Relaxed surfaces of Zr13C8Se8 (R-3m)

Miller indices refer to the conventional cell with roughly a = 6.8 Å, c = 36.3 Å. A slab's termination, or an adsorbate's site, needn't be the most stable one. Unless it was free, the lattice is the bulk crystal's, which may come from another functional.

A (01-15) slab (24 C, 24 Se and 39 Zr atoms), relaxed in r2SCAN with the first 29 atoms held:
87
Lattice="6.9375 0 0 3.4688 15.7962 0 0 0 27.6118" pbc="T T F"
Se 5.24 8.824 12.147
Se 8.635 8.824 12.147
Zr 3.469 10.911 12.535
Zr 6.938 10.926 12.51
C 5.2 12.473 12.523
C 8.675 12.473 12.523
Zr 3.469 14.173 12.62
Zr 6.938 14.173 12.62
C 1.731 0.077 12.716
C 5.206 0.077 12.716
Zr 3.469 1.623 12.729
Zr 6.938 1.639 12.704
Se 1.771 3.726 13.093
Se 5.167 3.726 13.093
Se 6.938 6.959 14.421
Se 3.469 6.988 14.499
C 3.469 10.572 14.843
C 6.938 10.564 14.84
Zr 6.938 4.37 14.943
Zr 5.178 8.994 14.867
Zr 8.697 8.994 14.867
Zr 5.203 12.269 14.943
Zr 8.672 12.269 14.943
C 3.469 13.973 15.046
C 6.938 13.965 15.044
Zr 5.228 15.543 15.019
Zr 8.647 15.543 15.019
Se 3.469 1.753 15.387
Se 6.938 1.782 15.465
Se 5.207 12.893 7.329
Se 8.668 12.893 7.329
C 1.735 0.568 8.047
C 5.203 0.568 8.047
Zr 3.469 14.771 7.991
Zr 6.938 14.783 7.983
Se 1.76 7.492 8.078
Se 5.177 7.492 8.078
Zr 3.469 2.119 8.214
Zr 6.938 2.124 8.201
C 1.735 3.883 8.22
C 5.203 3.883 8.22
Zr 3.469 5.354 8.192
Zr 6.938 5.412 8.263
Se 3.469 10.814 9.681
Se 6.938 10.826 9.786
Zr 3.469 8.249 10.007
Zr 5.238 12.817 10.162
Zr 8.638 12.817 10.162
C 3.469 14.381 10.192
C 6.938 14.385 10.199
Zr 1.731 0.274 10.379
Zr 5.207 0.274 10.379
C 3.469 2.009 10.447
C 6.938 1.994 10.441
Zr 1.716 3.569 10.469
Zr 5.221 3.569 10.469
Se 6.938 5.641 10.766
Se 3.469 5.664 10.792
Se 1.737 4.9 17
Se 5.2 4.9 17
Zr 3.469 7.101 17.111
Zr 6.938 7.12 17.128
C 5.195 8.671 17.147
C 8.68 8.671 17.147
Zr 3.469 10.397 17.192
Zr 6.938 10.41 17.19
Zr 6.938 13.638 17.343
C 5.207 12.115 17.37
C 8.668 12.115 17.37
Zr 3.469 13.616 17.374
Se 5.147 15.771 17.819
Se 8.728 15.771 17.819
C 6.938 6.918 19.357
Zr 5.207 8.606 19.38
Zr 8.668 8.606 19.38
Zr 3.469 0.559 19.476
C 3.469 6.839 19.469
C 3.469 10.213 19.53
Zr 1.684 5.39 19.586
Zr 5.253 5.39 19.586
C 6.938 10.209 19.56
Zr 5.184 11.732 19.582
Zr 8.691 11.732 19.582
Se 3.469 3.094 19.952
Se 3.469 13.64 20.222
Se 6.938 13.811 20.298
Se 6.938 4.064 21.072

A (0001) slab (16 C, 16 Se and 26 Zr atoms), relaxed in r2SCAN:
58
Lattice="6.9375 0 0 0 12.0161 0 0 0 27.2169" pbc="T T F"
Zr 0 0.023 7.827
Se 0 2.119 9.059
Se 1.809 10.957 9.061
Se 5.129 10.957 9.061
Se 3.469 1.989 9.247
Se 1.737 4.988 9.209
Se 5.2 4.988 9.209
Se 0 8.007 9.228
Se 3.469 8.009 9.204
Zr 1.772 3.055 11.03
Zr 5.165 3.055 11.03
Zr 0 5.989 10.986
Zr 3.469 6.013 10.984
Zr 1.737 8.942 11.021
Zr 5.2 8.942 11.021
Zr 3.469 0.051 11.06
Zr 0 12.006 11.074
C 1.725 0.984 12.214
C 5.212 0.984 12.214
C 0 4.006 12.237
C 3.469 3.999 12.244
C 1.736 7.016 12.244
C 5.201 7.016 12.244
C 0 10.032 12.22
C 3.469 10.011 12.224
Zr 0 2.003 13.608
Zr 3.469 2.003 13.608
Zr 1.735 5.026 13.61
Zr 5.203 5.026 13.61
Zr 0 8.011 13.608
Zr 3.469 8.011 13.608
Zr 1.735 10.995 13.606
Zr 5.203 10.995 13.606
C 0 -0.001 14.98
C 3.469 0.006 14.973
C 1.725 3.022 15.003
C 5.212 3.022 15.003
C 0 5.989 14.997
C 3.469 6.011 14.993
C 1.736 9.005 14.973
C 5.201 9.005 14.973
Zr 0 4.016 16.143
Zr 1.772 0.95 16.186
Zr 5.165 0.95 16.186
Zr 3.469 3.955 16.157
Zr 1.737 7.08 16.195
Zr 5.2 7.08 16.195
Zr 0 10.032 16.231
Zr 3.469 10.008 16.233
Se 3.469 2.016 17.97
Se 0 8.014 17.989
Se 3.469 8.013 18.013
Se 1.737 11.033 18.008
Se 5.2 11.033 18.008
Se 0 1.886 18.158
Se 1.809 5.065 18.156
Se 5.129 5.065 18.156
Zr 0 3.982 19.39

A (01-12) slab (16 C, 16 Se and 26 Zr atoms), relaxed in r2SCAN with the first 21 atoms held:
58
Lattice="6.9375 0 0 0 12.8567 0 0 0 26.5505" pbc="T T F"
C 0 5.239 11.327
C 3.469 5.247 11.326
Zr 1.734 3.621 11.847
Zr 5.203 3.621 11.847
C 0 1.994 12.367
C 3.469 2.002 12.366
Zr 1.759 0.54 12.96
Zr 5.178 0.54 12.96
Se 1.771 7.844 13.209
Se 5.167 7.844 13.209
Se 0 11.338 13.279
Se 3.469 11.394 13.341
Zr 0 5.757 13.601
Zr 3.469 5.752 13.63
C 1.731 4.305 14.177
C 5.206 4.305 14.177
Zr 0 2.685 14.701
Zr 3.469 2.685 14.701
Zr 0 9.113 14.701
C 1.731 1.065 15.226
C 5.206 1.065 15.226
Se 1.757 9.466 7.067
Se 5.181 9.466 7.067
Se 3.469 0.451 7.295
Zr 0 7.637 8.047
Zr 3.469 7.578 8.013
Zr 3.469 11.125 8.416
C 1.735 6.185 8.596
C 5.202 6.185 8.596
Zr 0 4.543 9.195
Zr 3.469 4.544 9.193
C 1.715 3 9.612
C 5.222 3 9.612
Zr 3.469 1.491 9.983
Zr 0 1.528 10.156
Se 0 8.767 10.3
Se 3.469 8.803 10.288
Se 1.709 12.279 10.303
Se 5.229 12.279 10.303
Zr 1.725 6.738 10.778
Zr 5.212 6.738 10.778
Zr 0 12.488 15.722
Zr 3.469 12.46 15.751
Se 3.469 6.821 16.25
Se 0 6.906 16.249
Zr 1.753 4.812 16.364
Zr 5.184 4.812 16.364
Se 1.741 10.366 16.481
Se 5.197 10.366 16.481
C 0 3.381 16.944
C 3.469 3.37 16.906
Zr 1.738 1.859 17.321
Zr 5.2 1.859 17.321
C 0 0.272 17.929
C 3.469 0.211 18.083
Zr 1.617 11.854 18.617
Zr 5.321 11.854 18.617
Se 0 10.897 20.426
